Relaxed surfaces of AlTaB4 (P6/mmm)

Miller indices refer to the conventional cell with roughly a = 3.0 Å, c = 6.6 Å. A slab's termination, or an adsorbate's site, needn't be the most stable one. Unless it was free, the lattice is the bulk crystal's, which may come from another functional.

A (0001) slab (4 Al, 16 B and 4 Ta atoms), relaxed in r2SCAN:
24
Lattice="2.9914 0 0 0 5.1812 0 0 0 28.536" pbc="T T F"
Al 0 0 7.54
B 0 1.72 9.122
B 0 3.461 9.122
B 1.496 0.867 9.196
B 1.496 4.315 9.196
Ta 1.496 2.591 10.837
Ta 0 0 10.889
B 1.496 0.866 12.64
B 0 1.729 12.635
B 0 3.452 12.635
B 1.496 4.315 12.64
Al 0 0 14.27
Al 1.496 2.591 14.266
B 1.496 0.861 15.901
B 0 1.725 15.896
B 0 3.457 15.896
B 1.496 4.32 15.901
Ta 1.496 2.591 17.647
Ta 0 0 17.699
B 0 1.724 19.34
B 0 3.457 19.34
B 1.496 0.87 19.414
B 1.496 4.311 19.414
Al 1.496 2.591 20.996

A (0001) slab (2 Al, 8 B and 2 Ta atoms), relaxed in r2SCAN with the first 6 atoms held:
12
Lattice="2.9914 0 0 -1.4957 2.5906 0 0 0 26.9034" pbc="T T F"
Ta 0 0 10.859
B 1.496 0.864 12.635
B 0 1.727 12.635
Al 0 0 14.268
B 1.496 0.864 15.9
B 0 1.727 15.9
Al 0 0 7.365
B 1.496 0.864 9.104
B 0 1.727 9.104
Ta 0 0 17.653
B 1.496 0.864 19.313
B 0 1.727 19.313
